Relaxed structures from a DFT study of these cases:
- a regular As-As bond near the interface of Al2O3 on As-terminated In0.5Ga0.5As(001)
- a regular As-As bond with added H near the interface of Al2O3 on As-terminated In0.5Ga0.5As(001)

They can include metastable forms and reference structures, such as a clean host or a free molecule. Learned potentials proposed many of the starting structures, and made any amorphous part.

A periodic cell (Al58As56Ga24H4In24O81, charge +1, net moment 1 μB), relaxed in HSE06:
247
Lattice="11.849 0 0 0 11.7451 0 -0.5169 -0.4714 31.2563" pbc="T T T"
As 0.91 0.715 0.222
As 4.149 4.709 0.215
As 7.965 2.072 0.265
As 8.112 7.736 0.272
As 10.644 4.808 0.397
H 5.254 5.732 0.426
As 0.65 6.477 0.512
As 3.449 9.316 0.639
As 9.591 9.68 0.658
In 11.799 2.736 1.564
In 5.78 8.715 1.555
Ga 2.639 11.446 1.595
In 5.709 2.914 1.686
Ga 8.521 -0.012 1.76
Ga 2.616 5.702 1.906
Ga 8.995 5.911 1.851
In 11.678 8.587 1.889
As 4.097 1.28 3.005
As 10.086 1.369 3.114
As 7.374 4.39 3.103
As 4.183 7.178 3.179
As 7.24 10.155 3.21
As 1.405 4.097 3.294
As 1.381 10.111 3.293
As 10.126 7.256 3.508
Ga 8.68 2.809 4.571
In 5.64 11.643 4.635
Ga 2.837 2.698 4.668
In 5.707 5.694 4.678
Ga 2.793 8.621 4.666
In 11.58 11.591 4.662
In 11.707 5.62 4.77
Ga 8.64 8.722 4.76
As 1.409 1.264 6.119
As 7.306 1.339 6.07
As 4.167 4.178 6.15
As 4.108 10.136 6.138
As 10.015 4.205 6.155
As 1.437 7.164 6.157
As 7.276 7.193 6.155
As 10.033 10.15 6.193
In 5.754 2.748 7.635
In 11.664 2.744 7.576
Ga 2.785 5.676 7.575
Ga 8.663 5.719 7.601
In 11.652 8.628 7.606
In 5.7 8.674 7.609
Ga 2.742 11.565 7.629
Ga 8.653 11.627 7.579
As 10.053 1.294 9.043
As 1.394 4.241 9.036
As 4.132 7.146 9.041
As 4.134 1.289 9.098
As 7.315 4.253 9.101
As 10.033 7.176 9.085
As 1.382 10.093 9.104
As 7.302 10.151 9.054
Ga 2.763 2.803 10.51
Ga 8.718 2.764 10.502
In 11.621 5.661 10.516
Ga 2.77 8.581 10.509
Ga 8.647 8.677 10.521
In 11.612 11.572 10.541
In 5.689 5.713 10.556
In 5.739 11.577 10.575
As 1.356 1.368 11.945
As 7.361 1.339 12.01
As 10.07 4.165 12.019
As 1.387 7.107 11.969
As 7.278 7.199 12.004
As 4.17 10.019 11.968
As 9.996 10.136 12.025
As 4.112 4.242 12.056
Ga 2.769 -0.164 13.233
Ga 8.641 5.659 13.362
In 11.61 8.58 13.356
Ga 8.694 -0.086 13.535
In 5.8 2.819 13.483
Ga 2.69 5.672 13.521
In -0.182 2.752 13.569
In 5.731 8.624 13.58
As 1.304 10.224 14.633
As 4.199 1.179 14.704
As 10.054 7.034 14.783
As 7.312 4.357 15.009
As 3.991 7.186 15
As 7.375 10.156 15.007
As 10.102 1.33 15.145
As 1.393 4.168 15.133
Ga 2.67 8.947 16.171
Ga 2.908 2.484 16.293
Ga 8.922 8.618 16.259
In 5.575 -0.248 16.417
Ga 8.669 2.904 16.494
In 5.528 5.673 16.501
In 11.533 5.7 16.475
In -0.171 11.376 16.462
As 0.714 7.923 17.436
As 6.974 7.667 17.463
As 2.045 0.512 17.737
As 4.581 3.515 17.726
H 8.403 0.307 17.762
As 7.288 1.337 17.802
As 10.653 9.409 17.891
As 3.684 10.388 17.897
As 9.977 4.499 18.259
H 1.139 7.697 18.872
Al 3.029 3.983 19.413
O 9.651 -0.216 19.728
O 1.424 4.683 19.748
O 6.872 5.945 19.837
O 0.04 1.965 19.899
Al -0.144 3.761 19.868
Al 6.925 7.898 19.901
Al 8.629 5.753 19.977
Al 1.608 1.047 20.078
O 6.917 9.688 20.107
Al 7.48 1.77 20.235
O 4.591 0.379 20.364
O 8.766 7.528 20.419
Al 10.433 1.081 20.494
O 9.156 2.359 20.53
O 2.783 2.461 20.455
O 3.833 5.193 20.536
Al 8.37 10.692 20.477
O 6.097 2.809 20.727
Al 4.493 1.996 20.778
Al 5.706 10.897 20.753
Al 5.471 5.802 20.884
O 7.205 0.189 21.018
Al 2.143 5.86 21.036
O 5.443 7.579 21.055
O 1.164 -0.107 21.282
O 2.647 7.538 21.407
O 11.183 3.861 21.598
O 8.757 4.99 21.604
O 0.403 6.402 21.6
Al 9.851 8.269 21.676
O -0.296 8.907 21.846
O 9.137 9.898 21.859
Al 9.35 3.351 22.023
Al 4.139 8.36 22.025
O 4.772 10.068 22.061
O 10.542 0.786 22.271
O 6.242 5.169 22.4
Al 1.096 7.87 22.385
Al 0.659 10.419 22.371
O 4.368 2.724 22.481
Al 6.17 3.366 22.469
O 2.011 4.807 22.512
O 7.798 2.594 22.647
Al 0.203 5.008 22.64
Al 2.747 3.305 22.927
Al 7.933 5.92 22.931
O 9.291 7.187 22.995
O 1.955 9.418 23.019
Al 9.733 10.864 23.219
Al 11.436 1.888 23.342
O 1.267 2.483 23.359
Al 4.799 11.011 23.624
O 5.897 0.793 23.73
O 10.115 3.036 23.68
O 4.119 7.745 23.721
O 11.409 10.742 23.811
O 8.485 0.054 24.015
Al 7.485 1.511 24.013
O 1.247 7.328 24.085
O 3.557 0.545 24.159
O 7.097 7.087 24.227
O 6.105 3.187 24.309
O -0.386 5.193 24.329
O 8.317 4.879 24.396
O 6.145 10.067 24.406
Al 4.662 1.956 24.488
O 9.052 9.468 24.506
Al 8.813 7.744 24.627
Al 2.59 8.594 24.568
O 3.263 3.332 24.684
Al 5.405 7.208 24.795
Al 9.968 4.319 24.916
O 3.776 9.989 24.865
O -0.019 1.395 25.006
Al 7.733 10.486 24.983
Al 6.685 4.645 25.126
Al 1.513 2.379 25.27
O 5.127 5.508 25.289
Al 0.818 6.137 25.328
Al -0.132 -0.288 25.4
Al 3.032 -0.287 25.702
O 7.9 1.684 25.81
Al 3.622 4.653 25.87
O 1.362 10.748 25.929
O 2.467 5.909 25.952
O 9.587 7.006 25.956
Al 5.341 9.866 26.021
O 2.475 1.308 26.317
O 4.963 1.983 26.291
O 0.983 3.671 26.282
O 5.343 8.108 26.325
O 2.237 8.445 26.318
O 10.328 0.057 26.49
O 9.864 3.469 26.457
Al 9.529 1.683 26.615
O 7.137 10.262 26.614
Al 6.574 2.341 26.795
O 6.823 4.103 26.768
O 0.299 6.737 26.913
O 4.43 11.122 26.897
Al 10.584 7.571 27.262
O 11.153 9.269 27.27
Al 1.144 9.562 27.344
O 3.525 3.867 27.486
Al 2.147 6.994 27.489
Al 3.511 2.047 27.575
Al 1.117 3.664 28.014
Al 10.646 10.843 28.002
Al 5.215 7.625 28.059
O 3.843 6.53 28.249
Al 9.703 3.716 28.326
Al 7.716 10.02 28.279
O 9.389 1.941 28.379
Al 6.767 4.859 28.365
O 6.598 6.593 28.434
O 8.433 8.466 28.379
O 0.491 11.138 28.37
O 6.918 2.028 28.453
O 1.874 2.139 28.649
O 11.363 4.109 28.7
O 1.688 5.308 28.717
O 1.789 8.46 28.658
O 9.07 11.122 28.733
Al 4.769 11.225 28.665
O 8.474 4.925 28.765
O 10.352 6.763 28.844
O 4.716 9.163 28.79
O 4.477 1.343 28.922
Al 3.628 4.904 29.005
O 6.566 11.17 29.025
Al 8.452 6.866 29.114
Al 8.013 0.806 29.23
O 5.444 4.106 29.237
O 2.998 11.046 29.207
Al 1.568 0.459 29.369
Al -0.082 5.737 29.364
Al 3.072 9.281 29.594
Al 5.687 2.365 29.725
H 9.496 9.424 30.487

A periodic cell (Al58As56Ga24H4In24O81), relaxed in HSE06:
247
Lattice="11.849 0 0 0 11.7451 0 -0.5169 -0.4714 31.2563" pbc="T T T"
As 0.922 0.728 0.218
As 7.959 2.08 0.248
As 4.151 4.709 0.2
As 8.11 7.735 0.266
As 10.639 4.806 0.389
H 5.254 5.734 0.413
As 0.646 6.475 0.497
As 3.451 9.324 0.633
As 9.588 9.681 0.653
In 11.795 2.738 1.566
In 5.777 8.712 1.56
Ga 2.641 11.451 1.598
In 5.707 2.919 1.681
Ga 8.516 -0.009 1.752
Ga 8.994 5.911 1.849
Ga 2.614 5.7 1.893
In 11.677 8.584 1.884
As 4.098 1.283 3.007
As 10.08 1.368 3.112
As 7.37 4.392 3.104
As 4.177 7.175 3.176
As 7.238 10.158 3.208
As 1.404 4.101 3.291
As 1.377 10.112 3.291
As 10.124 7.257 3.507
Ga 8.675 2.809 4.576
In 5.639 11.643 4.642
Ga 2.833 2.701 4.673
In 5.701 5.694 4.685
Ga 2.788 8.62 4.67
In 11.574 11.59 4.668
In 11.705 5.622 4.775
Ga 8.636 8.723 4.765
As 1.403 1.267 6.122
As 7.301 1.34 6.076
As 4.105 10.133 6.138
As 4.161 4.179 6.158
As 10.011 4.206 6.156
As 1.432 7.165 6.163
As 7.265 7.2 6.159
As 10.027 10.151 6.199
In 5.748 2.747 7.65
In 11.657 2.745 7.59
Ga 2.779 5.678 7.593
Ga 8.656 5.723 7.604
In 11.645 8.627 7.622
In 5.688 8.673 7.631
Ga 2.739 11.564 7.634
Ga 8.645 11.626 7.595
As 1.385 4.243 9.05
As 4.129 1.282 9.106
As 10.045 1.297 9.055
As 7.308 4.264 9.102
As 4.117 7.148 9.063
As 10.023 7.172 9.09
As 1.383 10.094 9.107
As 7.293 10.151 9.07
Ga 2.759 2.798 10.525
Ga 8.707 2.778 10.513
In 11.609 5.663 10.54
Ga 2.749 8.582 10.546
Ga 8.638 8.67 10.543
In 11.614 11.57 10.548
In 5.685 5.716 10.58
In 5.728 11.575 10.605
As 1.35 1.364 11.955
As 7.342 1.368 12.011
As 10.063 4.165 12.041
As 1.347 7.119 12.004
As 7.268 7.198 12.029
As 4.163 10.009 11.997
As 10.001 10.136 12.019
As 4.099 4.241 12.064
Ga 2.756 -0.169 13.258
Ga 8.633 5.655 13.4
In 11.559 8.578 13.425
Ga 8.685 -0.076 13.507
In 5.78 2.829 13.522
Ga 2.683 5.679 13.536
In -0.179 2.749 13.594
In 5.717 8.612 13.641
As 4.188 1.169 14.729
As 1.305 10.208 14.665
As 9.973 7.055 14.862
As 7.3 4.357 15.049
As 4.002 7.115 15.035
As 7.416 10.175 14.963
As 10.108 1.307 15.143
As 1.399 4.163 15.152
Ga 2.696 8.905 16.178
Ga 2.903 2.458 16.337
Ga 8.743 8.561 16.407
In 5.6 11.43 16.388
Ga 8.677 2.881 16.484
In 11.522 5.698 16.471
In -0.182 11.349 16.501
In 5.641 5.742 16.65
As 0.703 7.913 17.443
As 6.56 8.038 17.465
H 8.415 0.283 17.747
As 2.051 0.485 17.767
As 7.295 1.308 17.782
As 4.584 3.494 17.766
As 10.626 9.38 17.914
As 3.732 10.353 17.891
As 9.983 4.481 18.255
H 1.128 7.658 18.875
Al 3.029 3.983 19.43
O 9.645 -0.221 19.732
O 1.425 4.681 19.753
O 6.883 5.928 19.84
Al 6.915 7.89 19.837
O 0.048 1.957 19.913
Al -0.142 3.753 19.861
Al 8.635 5.751 19.96
Al 1.618 1.044 20.103
Al 7.5 1.76 20.2
O 6.928 9.68 20.16
O 4.596 0.393 20.355
O 8.786 7.519 20.396
Al 10.438 1.07 20.492
O 9.169 2.351 20.527
Al 8.367 10.688 20.491
O 2.769 2.484 20.559
O 3.839 5.191 20.552
Al 4.529 2.023 20.722
O 6.141 2.821 20.712
Al 5.705 10.897 20.736
Al 5.486 5.8 20.883
O 7.205 0.199 21.014
Al 2.15 5.862 21.04
O 5.45 7.566 21.068
O 1.167 -0.109 21.304
O 2.649 7.54 21.412
O 11.189 3.854 21.594
O 8.773 4.986 21.594
O 0.409 6.398 21.604
Al 9.853 8.265 21.654
O -0.293 8.902 21.85
O 9.15 9.895 21.866
Al 9.36 3.349 22.014
Al 4.153 8.354 22.014
O 4.761 10.073 22.05
O 10.542 0.767 22.271
O 6.258 5.164 22.407
Al 1.098 7.866 22.389
Al 0.656 10.411 22.377
O 4.418 2.709 22.468
Al 6.198 3.361 22.457
O 2.018 4.792 22.504
Al 0.215 4.997 22.632
O 7.818 2.591 22.655
Al 2.754 3.255 22.814
Al 7.946 5.917 22.911
O 9.288 7.191 22.985
O 1.948 9.415 23.032
Al 9.742 10.865 23.217
Al 11.445 1.877 23.325
O 1.274 2.462 23.32
Al 4.804 11.008 23.61
O 5.909 0.78 23.746
O 10.128 3.024 23.672
O 4.121 7.75 23.719
O 11.413 10.738 23.822
O 8.492 0.047 24.018
Al 7.495 1.507 24.011
O 3.561 0.546 24.139
O 1.254 7.317 24.087
O 7.102 7.068 24.24
O 6.124 3.183 24.307
O -0.379 5.186 24.32
O 8.336 4.878 24.382
O 6.145 10.048 24.392
Al 4.667 1.964 24.454
O 9.053 9.46 24.514
O 3.258 3.322 24.632
Al 8.817 7.737 24.62
Al 2.596 8.59 24.561
Al 5.406 7.207 24.787
Al 9.978 4.309 24.899
O 3.778 9.992 24.86
O 0 1.405 24.994
Al 7.73 10.476 24.97
Al 6.694 4.662 25.097
Al 1.541 2.394 25.224
O 5.124 5.504 25.27
Al 0.831 6.116 25.322
Al -0.118 -0.274 25.396
Al 3.038 -0.278 25.686
O 7.912 1.687 25.806
Al 3.619 4.639 25.827
O 2.485 5.914 25.945
O 1.371 10.758 25.935
O 9.594 7.007 25.954
Al 5.338 9.866 26.007
O 1.005 3.686 26.249
O 2.48 1.318 26.296
O 4.963 1.995 26.27
O 5.342 8.109 26.319
O 2.243 8.45 26.314
O 9.877 3.471 26.448
O 10.345 0.069 26.488
Al 9.537 1.687 26.607
O 7.132 10.266 26.604
O 6.833 4.12 26.745
Al 6.576 2.358 26.766
O 0.313 6.728 26.909
O 4.433 11.128 26.887
Al 10.601 7.57 27.247
O 11.162 9.269 27.268
Al 1.153 9.568 27.34
Al 3.519 2.052 27.549
O 3.527 3.871 27.461
Al 2.161 6.999 27.476
Al 1.129 3.669 27.984
Al 10.651 10.845 27.994
Al 5.222 7.631 28.053
O 3.85 6.539 28.249
Al 9.71 3.724 28.311
Al 6.774 4.865 28.345
Al 7.714 10.031 28.267
O 6.919 2.041 28.428
O 9.393 1.95 28.373
O 6.605 6.598 28.425
O 8.424 8.478 28.386
O 0.493 11.139 28.373
O 1.876 2.143 28.628
O 11.374 4.116 28.677
O 1.7 5.307 28.704
O 1.798 8.464 28.652
O 9.071 11.132 28.718
Al 4.772 11.235 28.651
O 8.48 4.93 28.753
O 10.358 6.769 28.832
O 4.723 9.17 28.785
O 4.478 1.352 28.905
Al 3.634 4.906 28.982
O 6.567 11.185 29.014
Al 8.455 6.873 29.103
Al 8.014 0.82 29.21
O 5.447 4.114 29.216
O 3.004 11.053 29.201
Al -0.07 5.743 29.341
Al 1.574 0.468 29.358
Al 3.079 9.288 29.588
Al 5.691 2.373 29.702
H 9.489 9.427 30.481

A periodic cell (Al58As56Ga24H4In24O81, charge +2), relaxed in HSE06:
247
Lattice="11.849 0 0 0 11.7451 0 -0.5169 -0.4714 31.2563" pbc="T T T"
As 0.915 0.705 0.222
As 4.148 4.704 0.21
As 7.97 2.073 0.265
As 8.113 7.728 0.272
As 10.631 4.784 0.396
H 5.251 5.726 0.437
As 0.636 6.454 0.506
As 3.452 9.302 0.628
As 9.591 9.672 0.659
In 5.783 8.705 1.547
In 11.797 2.719 1.563
Ga 2.642 11.429 1.589
In 5.708 2.899 1.675
Ga 8.52 -0.022 1.754
Ga 2.609 5.686 1.898
Ga 8.993 5.895 1.851
In 11.678 8.568 1.88
As 4.1 1.262 3.005
As 10.086 1.351 3.119
As 7.37 4.37 3.105
As 4.179 7.163 3.175
As 7.243 10.138 3.212
As 1.404 4.079 3.296
As 1.383 10.09 3.289
As 10.129 7.239 3.508
Ga 8.678 2.792 4.568
In 5.641 11.622 4.632
Ga 2.839 2.676 4.662
In 5.699 5.672 4.669
Ga 2.789 8.598 4.662
In 11.581 11.566 4.655
In 11.707 5.601 4.767
Ga 8.642 8.703 4.754
As 1.415 1.234 6.12
As 7.308 1.316 6.076
As 7.278 7.167 6.147
As 4.109 10.111 6.139
As 4.168 4.152 6.156
As 10.018 4.183 6.16
As 1.44 7.136 6.167
As 10.041 10.123 6.197
In 5.753 2.718 7.635
In 11.672 2.717 7.566
Ga 2.789 5.646 7.58
Ga 8.662 5.699 7.59
In 5.695 8.635 7.596
In 11.654 8.598 7.608
Ga 2.746 11.535 7.628
Ga 8.661 11.604 7.569
As 10.064 1.263 9.047
As 1.4 4.202 9.044
As 7.303 10.118 9.041
As 4.142 1.251 9.114
As 7.312 4.237 9.1
As 4.145 7.11 9.054
As 10.028 7.149 9.096
As 1.402 10.048 9.116
Ga 2.768 2.763 10.514
Ga 8.733 2.76 10.47
In 11.619 5.622 10.505
Ga 2.794 8.54 10.526
Ga 8.609 8.635 10.506
In 11.639 11.543 10.526
In 5.698 5.684 10.578
In 5.733 11.506 10.569
As 1.373 1.317 11.964
As 7.342 1.332 11.984
As 10.075 4.126 12.027
As 1.389 7.059 11.959
As 7.279 7.178 12.048
As 4.197 9.967 12.02
As 10.013 10.066 12.031
As 4.122 4.189 12.069
Ga 8.997 0.14 13.302
Ga 2.79 11.539 13.262
Ga 8.65 5.618 13.372
In -0.186 8.541 13.378
In 5.803 2.786 13.524
Ga 2.657 5.592 13.506
In -0.179 2.699 13.568
In 5.659 8.489 13.658
As 4.245 1.101 14.741
As 1.317 10.19 14.664
As 10.139 6.948 14.777
As 7.31 4.341 15.016
As 3.892 7.094 15.018
As 1.407 4.078 15.128
As 10.09 1.283 15.207
As 7.053 9.578 15.678
Ga 2.678 8.913 16.207
Ga 2.93 2.434 16.293
Ga 8.627 2.912 16.535
In -0.251 5.618 16.486
In 5.505 5.654 16.481
Ga 9.147 8.34 16.477
In -0.177 11.291 16.498
In 5.489 -0.251 16.614
As 6.917 7.749 17.364
As 0.791 7.826 17.481
As 1.992 0.517 17.743
As 4.583 3.506 17.722
H 8.391 0.302 17.796
As 7.281 1.335 17.855
As 10.777 9.325 18.03
As 3.565 10.368 17.995
As 9.968 4.501 18.249
H 1.276 7.582 18.893
Al 3.022 4.005 19.397
O 9.671 -0.204 19.715
O 1.417 4.702 19.731
O 6.855 6.024 19.741
O 0.034 1.995 19.902
Al -0.149 3.785 19.871
Al 8.61 5.796 19.946
Al 6.914 7.962 19.853
Al 1.594 1.075 20.082
O 6.922 9.743 20.073
O 4.614 0.408 20.34
Al 7.48 1.81 20.3
O 2.782 2.475 20.417
O 8.752 7.57 20.382
Al 10.436 1.1 20.497
O 9.166 2.384 20.522
O 3.831 5.232 20.492
Al 8.379 10.729 20.475
O 6.077 2.85 20.713
Al 4.484 2.02 20.772
Al 5.468 5.852 20.829
Al 5.72 10.933 20.767
O 7.221 0.215 21.049
Al 2.143 5.891 21.018
O 5.44 7.629 21.011
O 1.16 -0.083 21.278
O 2.651 7.566 21.393
O 11.169 3.91 21.589
O 8.73 5.025 21.564
O 0.406 6.432 21.58
Al 9.85 8.296 21.653
O -0.299 8.932 21.838
O 9.135 9.921 21.85
Al 9.347 3.395 22.009
Al 4.139 8.393 22.011
O 4.777 10.1 22.057
O 10.543 0.808 22.268
O 6.233 5.216 22.344
Al 1.098 7.898 22.374
Al 0.654 10.444 22.37
O 4.35 2.758 22.465
Al 6.148 3.415 22.453
O 2.013 4.834 22.489
O 7.78 2.621 22.603
Al 0.206 5.045 22.632
Al 2.739 3.34 22.941
Al 7.919 5.955 22.91
O 9.283 7.213 22.967
O 1.954 9.442 23.009
Al 9.727 10.874 23.223
Al 11.424 1.914 23.344
O 1.254 2.519 23.359
Al 4.797 11.039 23.624
O 5.891 0.827 23.712
O 10.099 3.064 23.666
O 4.123 7.773 23.705
O 11.406 10.763 23.808
O 8.481 0.082 24.002
Al 7.482 1.541 23.99
O 1.249 7.346 24.07
O 3.555 0.572 24.154
O 7.094 7.117 24.206
O 6.1 3.225 24.284
O -0.387 5.218 24.318
O 8.309 4.905 24.37
O 6.144 10.102 24.403
Al 4.66 1.983 24.483
O 9.047 9.494 24.494
Al 8.812 7.769 24.608
Al 2.591 8.617 24.558
O 3.264 3.36 24.684
Al 5.405 7.236 24.784
Al 9.962 4.352 24.906
O 3.774 10.013 24.858
O -0.029 1.42 25.005
Al 7.732 10.517 24.981
Al 6.686 4.669 25.124
Al 1.503 2.402 25.272
O 5.13 5.535 25.281
Al 0.818 6.162 25.322
Al -0.136 -0.267 25.397
Al 3.029 -0.263 25.698
O 7.896 1.715 25.79
Al 3.626 4.68 25.87
O 2.466 5.932 25.944
O 9.59 7.027 25.935
O 1.361 10.772 25.923
Al 5.341 9.89 26.018
O 2.474 1.332 26.311
O 4.966 2.009 26.281
O 0.979 3.695 26.281
O 5.344 8.131 26.315
O 2.233 8.466 26.307
O 9.859 3.496 26.443
O 10.319 0.075 26.481
Al 9.528 1.706 26.599
O 7.139 10.284 26.611
Al 6.577 2.36 26.792
O 6.824 4.123 26.762
O 0.297 6.758 26.907
O 4.428 11.146 26.892
Al 10.58 7.593 27.251
O 11.151 9.29 27.261
Al 1.142 9.583 27.336
O 3.527 3.888 27.482
Al 2.147 7.016 27.482
Al 3.51 2.068 27.571
Al 1.116 3.682 28.013
Al 10.645 10.863 27.996
Al 5.216 7.644 28.05
O 3.844 6.549 28.24
Al 9.702 3.735 28.315
Al 7.717 10.038 28.275
O 6.919 2.047 28.45
O 9.387 1.96 28.363
Al 6.767 4.878 28.362
O 6.599 6.612 28.426
O 8.434 8.482 28.373
O 0.49 11.159 28.362
O 1.874 2.157 28.647
O 1.79 8.48 28.648
O 11.361 4.129 28.695
O 1.689 5.329 28.712
O 9.071 11.139 28.732
Al 4.77 11.244 28.661
O 8.475 4.943 28.759
O 10.352 6.781 28.834
O 4.718 9.183 28.781
O 4.478 1.363 28.914
Al 3.627 4.925 29.001
O 6.566 11.189 29.02
Al 8.452 6.882 29.106
Al 8.014 0.821 29.221
O 5.445 4.125 29.235
O 3.001 11.064 29.209
Al -0.08 5.759 29.349
Al 1.569 0.475 29.365
Al 3.074 9.297 29.586
Al 5.686 2.383 29.72
H 9.49 9.42 30.487

A periodic cell (Al58As56Ga24H5In24O81, charge +1), relaxed in r2SCAN:
248
Lattice="11.849 0 0 0 11.7451 0 -0.5169 -0.4714 31.2563" pbc="T T T"
As 0.914 0.719 0.222
As 4.133 4.703 0.213
As 7.958 2.072 0.261
As 8.113 7.735 0.259
As 10.64 4.821 0.404
H 5.243 5.724 0.414
As 0.662 6.489 0.512
As 3.46 9.338 0.64
As 9.596 9.693 0.644
In 11.797 2.742 1.563
In 5.785 8.713 1.558
Ga 2.637 11.454 1.602
In 5.715 2.925 1.69
Ga 8.521 -0.005 1.752
Ga 2.615 5.702 1.911
Ga 8.996 5.926 1.858
In 11.68 8.599 1.892
As 4.094 1.289 3.007
As 10.081 1.375 3.112
As 7.379 4.405 3.11
As 4.178 7.179 3.181
As 7.248 10.162 3.209
As 1.409 4.098 3.297
As 1.386 10.12 3.303
As 10.123 7.271 3.514
Ga 8.681 2.819 4.568
In 5.646 11.652 4.632
Ga 2.84 2.705 4.669
In 5.705 5.702 4.685
Ga 2.798 8.624 4.667
In 11.578 11.604 4.664
In 11.709 5.628 4.768
Ga 8.641 8.738 4.762
As 1.414 1.276 6.12
As 7.314 1.349 6.07
As 10.011 4.215 6.15
As 4.115 10.137 6.129
As 4.159 4.186 6.155
As 1.444 7.168 6.157
As 7.274 7.213 6.154
As 10.028 10.166 6.196
Ga 8.659 -0.1 7.585
In 5.755 2.756 7.632
In 11.662 2.758 7.576
Ga 2.781 5.681 7.582
Ga 8.659 5.735 7.583
In 11.654 8.639 7.598
In 5.702 8.688 7.624
Ga 2.749 11.564 7.606
As 1.395 4.246 9.047
As 4.116 7.16 9.046
As 4.131 1.281 9.078
As 10.049 1.318 9.053
As 7.318 4.276 9.083
As 10.026 7.186 9.066
As 1.395 10.107 9.084
As 7.316 10.168 9.064
In 11.642 -0.15 10.522
Ga 2.761 2.775 10.492
Ga 8.711 2.804 10.495
In 5.688 5.725 10.545
In 11.604 5.676 10.509
Ga 2.748 8.591 10.511
Ga 8.669 8.691 10.518
In 5.744 -0.145 10.576
As 1.373 1.363 11.97
As 7.356 1.39 11.998
As 4.107 4.214 12.008
As 10.061 4.189 12.029
As 1.343 7.137 11.971
As 7.293 7.208 11.986
As 4.163 10.031 11.954
As 10.046 10.15 12.003
Ga 2.784 -0.183 13.26
Ga 8.753 -0.033 13.447
Ga 2.64 5.614 13.42
Ga 8.64 5.688 13.375
In 11.614 8.621 13.437
In 5.783 2.841 13.508
In 5.733 8.633 13.545
In -0.186 2.766 13.575
As 4.11 1.258 14.744
As 1.359 10.24 14.736
As 9.95 7.118 14.846
As 3.992 7.056 14.851
As 7.404 10.258 14.866
As 7.31 4.398 15.036
As 10.107 1.325 15.133
As 1.372 4.217 15.118
Ga 2.665 8.707 16.091
In 5.748 -0.01 16.293
Ga 8.791 8.77 16.282
Ga 2.764 2.499 16.399
In 11.489 5.733 16.443
Ga 8.704 2.933 16.462
In 5.48 5.673 16.528
In -0.102 -0.249 16.585
As 4.694 9.548 17.39
As 0.698 7.925 17.476
As 6.583 7.915 17.489
As 2.118 0.527 17.743
As 4.553 3.503 17.724
H 8.463 0.338 17.773
As 7.368 1.384 17.841
As 10.626 9.453 17.908
As 9.978 4.517 18.256
H 1.12 7.689 18.911
H 4.333 9.667 18.861
Al 3.021 3.966 19.42
O 9.665 -0.219 19.73
O 1.421 4.687 19.748
O 6.879 5.947 19.817
O 0.017 1.994 19.943
Al -0.154 3.779 19.867
Al 6.918 7.893 19.913
Al 1.576 1.066 20.029
Al 8.633 5.744 19.974
O 6.939 9.687 20.151
O 4.641 0.349 20.303
Al 7.493 1.783 20.293
O 8.77 7.528 20.393
Al 10.439 1.08 20.507
O 9.169 2.365 20.535
O 2.775 2.465 20.506
O 3.832 5.189 20.535
Al 8.396 10.686 20.496
O 6.087 2.809 20.718
Al 4.491 1.964 20.755
Al 5.752 10.904 20.805
Al 5.474 5.792 20.868
Al 2.147 5.861 21.033
O 7.243 0.193 21.061
O 5.45 7.571 21.072
O 1.159 -0.099 21.254
O 2.655 7.543 21.402
O 11.162 3.897 21.596
O 8.742 4.992 21.601
O 0.404 6.416 21.595
Al 9.872 8.259 21.659
O -0.28 8.917 21.832
O 9.153 9.883 21.871
Al 9.354 3.364 22.026
Al 4.146 8.351 22.039
O 4.775 10.066 22.069
O 10.529 0.769 22.285
O 6.233 5.166 22.392
Al 1.103 7.88 22.384
Al 0.678 10.432 22.36
O 4.376 2.686 22.483
Al 6.157 3.364 22.463
O 2.006 4.798 22.506
O 7.791 2.584 22.624
Al 0.199 5.023 22.636
Al 2.733 3.27 22.875
Al 7.924 5.927 22.927
O 9.306 7.181 22.984
O 1.971 9.425 23.02
Al 9.75 10.863 23.221
O 1.253 2.46 23.35
Al 11.421 1.875 23.358
Al 4.801 11 23.636
O 5.897 0.777 23.722
O 10.105 3.032 23.685
O 4.118 7.735 23.73
O 11.43 10.74 23.812
O 8.49 0.047 24.01
Al 7.487 1.502 24.003
O 1.245 7.332 24.086
O 3.549 0.533 24.154
O 7.104 7.103 24.209
O 6.108 3.175 24.301
O -0.389 5.194 24.323
O 8.309 4.875 24.388
O 6.158 10.054 24.407
Al 4.654 1.952 24.467
O 9.076 9.463 24.523
Al 8.828 7.74 24.62
Al 2.594 8.591 24.576
O 3.252 3.322 24.661
Al 5.416 7.204 24.796
Al 9.964 4.329 24.919
O 3.784 9.98 24.873
O -0.036 1.399 25.029
Al 7.748 10.479 24.99
Al 6.689 4.625 25.13
Al 1.512 2.382 25.261
O 5.138 5.5 25.285
Al 0.824 6.124 25.324
Al -0.13 -0.296 25.406
Al 3.032 -0.292 25.706
O 7.903 1.677 25.802
Al 3.626 4.642 25.849
O 2.477 5.906 25.942
O 9.589 6.971 25.948
O 1.366 10.739 25.933
Al 5.351 9.861 26.027
O 2.469 1.305 26.314
O 4.96 1.973 26.278
O 0.977 3.679 26.274
O 5.354 8.102 26.328
O 2.251 8.439 26.33
O 10.313 0.031 26.484
O 9.863 3.468 26.455
Al 9.538 1.672 26.602
O 7.143 10.266 26.622
Al 6.573 2.319 26.794
O 6.827 4.083 26.77
O 0.303 6.725 26.908
O 4.436 11.121 26.901
Al 10.586 7.556 27.255
O 11.154 9.254 27.267
Al 1.147 9.554 27.35
O 3.53 3.861 27.473
Al 2.15 6.98 27.493
Al 3.513 2.042 27.568
Al 1.11 3.659 28.009
Al 10.639 10.826 28.002
Al 5.22 7.618 28.061
O 3.848 6.523 28.249
Al 9.704 3.705 28.318
Al 7.716 10.01 28.288
O 9.394 1.927 28.372
Al 6.768 4.846 28.365
O 6.603 6.582 28.429
O 8.437 8.453 28.364
O 0.484 11.134 28.368
O 6.917 2.012 28.454
O 1.87 2.137 28.644
O 11.361 4.102 28.706
O 1.689 5.305 28.709
O 1.78 8.445 28.669
O 9.07 11.11 28.746
Al 4.767 11.218 28.672
O 8.476 4.911 28.768
O 10.355 6.753 28.843
O 4.713 9.157 28.791
O 4.473 1.338 28.921
Al 3.632 4.895 29.001
O 6.563 11.16 29.037
Al 8.456 6.854 29.11
Al 8.02 0.799 29.234
O 5.441 4.096 29.235
O 2.988 11.039 29.197
Al 1.562 0.458 29.365
Al -0.08 5.732 29.37
Al 3.067 9.274 29.595
Al 5.686 2.355 29.73
H 9.516 9.422 30.475
